Relaxed structures: P212121 KAs(001) on I4/mcm CsN3(101)

3 cells of KAs(001) on 4 of CsN3(101), with [100] along [010]; the film is strained by +3.4% and +1.5% in the plane and −1.5% along its normal. The learned potential PET-MAD placed the film on the substrate, for up to three pairs of terminations. DFT then relaxed up to 6 Å on each side of the interface, with the rest of the substrate held and the rest of the film rigid, and the same atoms of each slab alone.

The interface (48 As, 32 Cs, 48 K and 96 N atoms), relaxed in r2SCAN+rVV10:
224
Lattice="3.4687 5.4929 0 -17.3966 10.9858 0 0 0 57.6" pbc="T T F"
Cs -1.987 1.709 7.26
Cs -10.685 7.202 7.26
N 0.869 4.242 7.573
N -7.83 9.735 7.573
N -4.175 3.467 8.158
N -12.873 8.96 8.158
N 0.476 3.573 8.452
N -8.223 9.066 8.452
N -1.69 8.722 8.755
N -10.388 14.215 8.755
N 0.056 2.891 9.318
N -8.643 8.384 9.318
N -2.674 8.479 9.349
N -11.373 13.972 9.349
Cs -2.334 5.384 9.859
Cs -4.85 10.647 9.882
Cs -11.032 10.877 9.859
Cs -13.548 16.14 9.882
N 0.809 6.285 10.271
N -7.89 11.778 10.271
N -5.344 6.15 10.601
N -14.042 11.643 10.601
N -2.662 1.728 10.987
N -11.36 7.221 10.987
N -5.327 7.166 11.186
N -14.025 12.659 11.186
N -2.665 2.659 11.703
N -11.364 8.152 11.703
N -5.309 8.185 11.779
N -14.007 13.678 11.779
Cs 0.379 3.62 12.401
Cs -8.319 9.113 12.401
Cs -2.234 9.085 12.457
Cs -10.932 14.578 12.457
N -7.831 5.935 13.027
N -1.747 5.935 13.027
N -16.529 11.428 13.027
N -10.446 11.428 13.027
N -0.026 0.017 13.676
N -8.725 5.51 13.676
N -2.641 5.51 13.676
N -11.34 11.003 13.676
N -3.535 5.084 14.325
N 2.548 5.084 14.325
N -12.233 10.577 14.325
N -6.15 10.577 14.325
Cs -3.068 1.938 14.935
Cs -11.767 7.43 14.935
Cs -5.683 7.43 14.935
Cs -14.381 12.923 14.935
N -0.027 2.868 15.545
N -8.725 8.361 15.545
N -2.641 8.361 15.545
N -11.34 13.854 15.545
N -6.11 3.858 16.194
N -0.026 3.858 16.194
N -14.808 9.351 16.194
N -8.725 9.351 16.194
N -6.11 4.848 16.843
N -0.027 4.848 16.843
N -14.808 10.341 16.843
N -8.725 10.341 16.843
Cs -0.453 0.286 17.453
Cs -9.152 5.779 17.453
Cs -3.068 5.779 17.453
Cs -11.767 11.272 17.453
N -2.601 2.633 18.064
N -11.3 8.126 18.064
N -5.216 8.126 18.064
N -13.914 13.619 18.064
N -3.495 2.207 18.713
N -12.194 7.7 18.713
N -6.11 7.7 18.713
N -14.808 13.193 18.713
N -7.004 7.275 19.362
N -0.92 7.275 19.362
N -15.702 12.767 19.362
N -9.619 12.767 19.362
Cs -6.537 4.128 19.972
Cs -0.453 4.128 19.972
Cs -15.235 9.621 19.972
Cs -9.152 9.621 19.972
N -3.495 5.059 20.582
N 2.588 5.059 20.582
N -12.194 10.552 20.582
N -6.11 10.552 20.582
N -0.88 0.556 21.231
N -9.579 6.049 21.231
N -3.495 6.049 21.231
N -12.194 11.542 21.231
N -0.894 1.554 21.856
N -9.563 7.043 21.862
N -3.483 7.027 21.888
N -12.195 12.528 21.873
Cs -15.221 13.458 22.447
Cs -6.37 7.9 22.474
Cs -0.535 7.966 22.639
Cs -9.152 13.417 22.574
N -14.597 10.365 23.075
N -0.082 4.784 23.155
N -6.323 4.854 23.274
N -8.239 10.21 23.297
N -9.413 10.162 23.393
N -10.582 10.134 23.515
N -15.517 9.878 23.634
N -0.964 4.378 23.823
N -6.623 4.248 24.247
N -12.964 14.889 24.186
N -1.843 3.969 24.493
Cs -9.223 6.042 24.799
Cs 2.324 6.21 24.82
Cs -12.766 11.914 25.144
N -3.468 9.167 25.223
N -15.744 12.561 25.504
Cs -4.07 6.077 25.634
N -0.872 7.133 25.832
N -6.865 7.684 25.905
N -8.473 12.777 26.012
N -15.504 13.614 25.975
N 2.14 3.674 26.446
N -12.55 8.221 26.411
N -6.69 8.694 26.491
Cs -9.699 9.843 26.493
N -0.03 7.282 26.645
N -13.129 9.161 26.806
N -6.551 9.707 27.065
N -2.668 1.9 27.474
Cs -0.65 4.308 27.595
K -2.068 8.386 28.325
K -13.474 15.446 28.355
K -7.532 11.643 28.689
As -3.881 5.618 29.469
As -15.549 12.836 29.563
As -9.648 8.994 29.726
K -13.015 9.363 29.766
K -7.204 5.897 29.92
K -1.468 1.817 30.106
As -10.3 11.347 30.292
As -4.503 7.868 30.365
As 1.335 4.074 30.544
As -4.094 3.721 31.134
As -15.668 10.951 31.201
As -9.984 7.298 31.458
K -12.946 13.043 31.662
K -1.417 5.765 31.756
K -7.19 9.416 31.871
As -2.915 8.834 32.04
As -8.893 12.417 32.081
As 2.958 5.011 32.214
K -4.805 6.165 33.216
K -10.745 9.87 33.22
K 1.092 2.373 33.32
K -2.993 2.372 34.093
K -8.791 6.034 34.093
K -14.59 9.696 34.093
As -1.086 5.006 35.235
As -6.885 8.668 35.235
As -12.684 12.33 35.235
K 2.284 4.939 35.614
K -3.515 8.601 35.614
K -9.313 12.263 35.614
As -0.489 2.787 36.187
As -6.288 6.449 36.187
As -12.087 10.111 36.187
As -0.867 6.876 36.891
As -6.665 10.538 36.891
As -12.464 14.2 36.891
K -3.591 4.809 37.46
K -9.39 8.471 37.46
K -15.188 12.133 37.46
As -2.087 1.779 37.844
As -7.886 5.441 37.844
As -13.685 9.103 37.844
K -0.16 4.428 38.985
K -5.958 8.09 38.985
K -11.757 11.752 38.985
K -1.882 8.117 39.782
K -7.681 11.779 39.782
K -13.48 15.441 39.782
As -3.791 5.483 40.932
As -9.59 9.145 40.932
As -15.389 12.807 40.932
K -1.369 1.891 41.307
K -7.168 5.553 41.307
K -12.967 9.215 41.307
As 1.412 4.045 41.874
As -4.387 7.706 41.874
As -10.185 11.368 41.874
As -4.009 3.608 42.591
As -9.808 7.271 42.591
As -15.607 10.932 42.591
K -1.297 5.678 43.159
K -7.096 9.34 43.159
K -12.895 13.002 43.159
As 3.007 5.043 43.537
As -2.792 8.705 43.537
As -8.59 12.367 43.537
K 1.071 2.406 44.676
K -4.728 6.068 44.676
K -10.527 9.73 44.676
K -2.982 2.351 45.478
K -8.781 6.013 45.478
K -14.58 9.675 45.478
As -1.08 5.008 46.612
As -6.879 8.67 46.612
As -12.678 12.332 46.612
K 2.272 4.94 47.053
K -3.527 8.602 47.053
K -9.326 12.264 47.053
As -0.49 2.778 47.554
As -6.289 6.44 47.554
As -12.088 10.102 47.554
As -0.91 6.853 48.3
As -6.709 10.514 48.3
As -12.508 14.176 48.3
K -3.666 4.641 48.711
K -9.465 8.303 48.711
K -15.264 11.965 48.711
As -2.083 1.829 49.209
As -7.882 5.491 49.209
As -13.681 9.153 49.209
K -0.086 4.482 50.283
K -5.885 8.144 50.283
K -11.684 11.805 50.283

The strained slab of P212121 KAs(001) alone (48 As and 48 K atoms), relaxed in r2SCAN+rVV10:
96
Lattice="3.4687 5.4929 0 -17.3966 10.9858 0 0 0 35.84" pbc="T T F"
K -13.602 15.311 7.05
K -1.991 7.963 7.054
K -7.796 11.631 7.051
As -3.943 5.445 8.09
As -9.741 9.108 8.089
As -15.543 12.784 8.089
K -1.374 2.019 8.611
K -7.173 5.672 8.594
K -12.97 9.331 8.601
As 1.282 4.071 9.004
As -4.518 7.723 8.992
As -10.315 11.384 8.998
As -15.708 10.932 9.749
As -4.119 3.602 9.757
As -9.911 7.262 9.752
K -1.417 5.675 10.29
K -7.209 9.333 10.282
K -13.005 13 10.277
As 2.878 5.018 10.69
As -2.935 8.678 10.686
As -8.725 12.335 10.688
K 1.009 2.377 11.842
K -4.807 6.043 11.836
K -10.594 9.698 11.84
K -3.094 2.346 12.63
K -8.893 6.008 12.63
K -14.692 9.669 12.63
As -1.188 4.98 13.772
As -6.987 8.642 13.772
As -12.786 12.304 13.772
K 2.183 4.912 14.151
K -3.616 8.575 14.151
K -9.415 12.236 14.151
As -0.591 2.76 14.724
As -6.39 6.422 14.724
As -12.189 10.084 14.724
As -0.968 6.849 15.428
As -6.767 10.511 15.428
As -12.566 14.173 15.428
K -3.692 4.783 15.997
K -9.491 8.445 15.997
K -15.29 12.107 15.997
As -2.189 1.753 16.381
As -7.988 5.415 16.381
As -13.786 9.077 16.381
K -0.261 4.402 17.522
K -6.06 8.064 17.522
K -11.859 11.726 17.522
K -1.984 8.09 18.319
K -7.783 11.752 18.319
K -13.582 15.414 18.319
As -3.893 5.457 19.469
As -9.691 9.119 19.469
As -15.49 12.781 19.469
K -1.471 1.865 19.843
K -7.27 5.527 19.843
K -13.069 9.189 19.843
As 1.311 4.018 20.411
As -4.488 7.68 20.411
As -10.287 11.342 20.411
As -4.111 3.582 21.127
As -9.91 7.244 21.127
As -15.709 10.906 21.127
K -1.398 5.652 21.696
K -7.197 9.314 21.696
K -12.996 12.975 21.696
As 2.906 5.017 22.074
As -2.893 8.679 22.074
As -8.692 12.341 22.074
K 0.969 2.38 23.213
K -4.83 6.042 23.213
K -10.628 9.704 23.213
K -3.084 2.324 24.015
K -8.883 5.986 24.015
K -14.682 9.648 24.015
As -1.182 4.982 25.148
As -6.981 8.644 25.148
As -12.78 12.306 25.148
K 2.17 4.913 25.59
K -3.629 8.575 25.59
K -9.428 12.237 25.59
As -0.592 2.752 26.091
As -6.391 6.414 26.091
As -12.19 10.076 26.091
As -1.012 6.826 26.837
As -6.811 10.488 26.837
As -12.61 14.15 26.837
K -3.768 4.615 27.248
K -9.567 8.277 27.248
K -15.366 11.939 27.248
As -2.184 1.802 27.746
As -7.983 5.464 27.746
As -13.782 9.126 27.746
K -0.188 4.455 28.82
K -5.987 8.117 28.82
K -11.786 11.779 28.82

The interface (48 As, 32 Cs, 48 K and 96 N atoms), relaxed in r2SCAN+rVV10:
224
Lattice="3.4687 5.4929 0 -17.3966 10.9858 0 0 0 57.6" pbc="T T F"
N -4.204 3.272 6.985
N -12.902 8.764 6.985
N -1.84 8.67 7.352
N -10.539 14.163 7.352
N -2.954 8.546 7.734
N -11.653 14.039 7.734
Cs -2.371 5.487 8.1
Cs -11.069 10.98 8.1
Cs -4.895 10.768 8.224
Cs -13.594 16.261 8.224
N -5.398 6.257 9.022
N -14.096 11.75 9.022
N 0.822 6.142 9.063
N -7.877 11.635 9.063
N -2.659 1.697 9.593
N -11.357 7.19 9.593
N -5.415 7.288 9.579
N -14.113 12.781 9.579
N -2.664 2.742 10.137
N -11.362 8.235 10.137
N -5.44 8.323 10.147
N -14.138 13.815 10.147
Cs -5.743 3.651 10.809
Cs -14.442 9.144 10.809
Cs 0.282 3.692 10.933
Cs -8.416 9.184 10.933
N -7.985 6.021 11.333
N -16.683 11.514 11.333
N -1.882 6.017 11.353
N -10.58 11.51 11.353
N -2.712 5.553 12.044
N 3.364 5.552 12.035
N -11.41 11.045 12.044
N -5.335 11.045 12.035
N -3.535 5.084 12.741
N 2.548 5.084 12.741
N -12.233 10.577 12.741
N -6.15 10.577 12.741
Cs -3.068 1.938 13.351
Cs -11.767 7.43 13.351
Cs -5.683 7.43 13.351
Cs -14.381 12.923 13.351
N -0.027 2.868 13.961
N -8.725 8.361 13.961
N -2.641 8.361 13.961
N -11.34 13.854 13.961
N -6.11 3.858 14.61
N -0.026 3.858 14.61
N -14.808 9.351 14.61
N -8.725 9.351 14.61
N -6.11 4.848 15.259
N -0.027 4.848 15.259
N -14.808 10.341 15.259
N -8.725 10.341 15.259
Cs -0.453 0.286 15.87
Cs -9.152 5.779 15.87
Cs -3.068 5.779 15.87
Cs -11.767 11.272 15.87
N -2.601 2.633 16.48
N -11.3 8.126 16.48
N -5.216 8.126 16.48
N -13.914 13.619 16.48
N -3.495 2.207 17.129
N -12.194 7.7 17.129
N -6.11 7.7 17.129
N -14.808 13.193 17.129
N -7.004 7.275 17.778
N -0.92 7.275 17.778
N -15.702 12.767 17.778
N -9.619 12.767 17.778
Cs -6.537 4.128 18.388
Cs -0.453 4.128 18.388
Cs -15.235 9.621 18.388
Cs -9.152 9.621 18.388
N -3.495 5.059 18.999
N 2.588 5.059 18.999
N -12.194 10.552 18.999
N -6.11 10.552 18.999
N -0.88 0.556 19.648
N -9.579 6.049 19.648
N -3.495 6.049 19.648
N -12.194 11.542 19.648
N -0.88 1.546 20.297
N -9.579 7.039 20.297
N -3.495 7.039 20.297
N -12.193 12.532 20.297
Cs -3.922 2.477 20.907
Cs -12.621 7.97 20.907
Cs -6.537 7.97 20.907
Cs -15.235 13.463 20.907
N 0.065 4.882 21.481
N -14.793 10.293 21.456
N -6.267 4.821 21.625
N -8.624 10.325 21.589
N -12.174 15.324 22.132
N -0.76 4.398 22.17
N -9.439 9.837 22.295
N -3.601 9.785 22.309
N -13.022 14.865 22.805
N -1.584 3.916 22.859
N -4.405 9.262 22.992
N -10.25 9.352 22.994
Cs -1.225 0.821 23.401
Cs -3.801 6.049 23.354
Cs -12.527 11.567 23.359
Cs -6.556 11.743 23.695
N -0.957 7.59 24.015
N -15.592 12.45 24.031
N -9.62 13.118 24.099
N -15.579 13.54 24.483
N 1.825 3.643 24.922
N -0.263 7.823 24.94
N -12.938 8.345 25.023
N -7.336 9.275 25.498
N -7.445 8.114 25.652
N -7.553 6.947 25.807
N -3.016 2.518 25.856
N -12.795 9.044 25.961
Cs -12.769 15.434 26.098
Cs -0.717 4.806 26.181
N -12.712 12.395 26.236
N -3.465 6.234 26.31
Cs -4.085 9.196 26.47
Cs -9.906 11.116 26.705
N -13.712 12.319 26.853
N -4.166 5.607 27.02
N -14.705 12.241 27.476
N -4.859 4.979 27.733
K -7.388 6.387 28.734
K -13.41 9.908 28.69
K -3.067 2.7 28.759
As -0.401 5.105 29.726
K 1.393 2.258 29.77
As -5.666 8.993 29.838
As -11.505 12.567 29.799
As 2.019 5.6 30.257
K -4.133 6.066 30.338
K -10.043 9.745 30.657
As -3.43 9.383 30.807
As -9.289 13.051 30.836
As -13.246 11.7 31.386
As -1.698 4.039 31.523
As -7.35 8.009 31.452
K -12.62 15.072 31.758
K -6.632 11.312 31.964
As -1.006 1.724 32.118
K -0.916 7.407 32.144
As -6.751 5.799 32.432
As -12.735 9.497 32.444
K 1.046 4.396 33.267
K -4.933 8.451 33.587
K -10.88 12.199 33.616
K -3.226 4.665 34.312
K -9.024 8.327 34.312
K -14.823 11.988 34.312
As -1.666 7.518 35.454
As -7.465 11.18 35.454
As -13.264 14.842 35.454
K -0.846 1.378 35.833
K -6.645 5.04 35.833
K -12.444 8.702 35.833
As 1.872 3.441 36.406
As -3.927 7.103 36.406
As -9.726 10.765 36.406
As -3.542 3.027 37.109
As -9.34 6.689 37.109
As -15.139 10.351 37.109
K -0.768 5.172 37.678
K -6.567 8.834 37.678
K -12.365 12.496 37.678
As -4.15 5.227 38.063
As -9.949 8.889 38.063
As -15.748 12.551 38.063
K -2.587 8.106 39.203
K -8.385 11.768 39.203
K -14.184 15.43 39.203
K -1.985 2.643 40.001
K -7.783 6.305 40.001
K -13.582 9.967 40.001
As -0.073 5.281 41.151
As -5.872 8.943 41.151
As -11.671 12.605 41.151
K -4.358 5.924 41.525
K -10.156 9.586 41.525
K -15.955 13.248 41.525
As 2.19 5.699 42.092
As -3.609 9.361 42.092
As -9.408 13.023 42.092
As -1.672 4.278 42.809
As -7.471 7.94 42.809
As -13.27 11.602 42.809
K -0.97 7.617 43.378
K -6.768 11.279 43.378
K -12.567 14.941 43.378
As -1.062 2.075 43.755
As -6.861 5.737 43.755
As -12.66 9.399 43.755
K 0.857 4.686 44.895
K -4.941 8.348 44.895
K -10.74 12.01 44.895
K -3.249 4.665 45.696
K -9.048 8.326 45.696
K -14.847 11.988 45.696
As -1.667 7.524 46.83
As -7.466 11.186 46.83
As -13.265 14.848 46.83
K -0.84 1.366 47.272
K -6.638 5.028 47.272
K -12.437 8.69 47.272
As 1.865 3.437 47.772
As -3.934 7.099 47.772
As -9.733 10.761 47.772
As -3.544 2.978 48.518
As -9.343 6.64 48.518
As -15.142 10.302 48.518
K -0.887 5.031 48.93
K -6.686 8.693 48.93
K -12.485 12.355 48.93
As -4.107 5.252 49.428
As -9.906 8.914 49.428
As -15.705 12.576 49.428
K -2.57 8.195 50.501
K -8.369 11.857 50.501
K -14.168 15.519 50.501
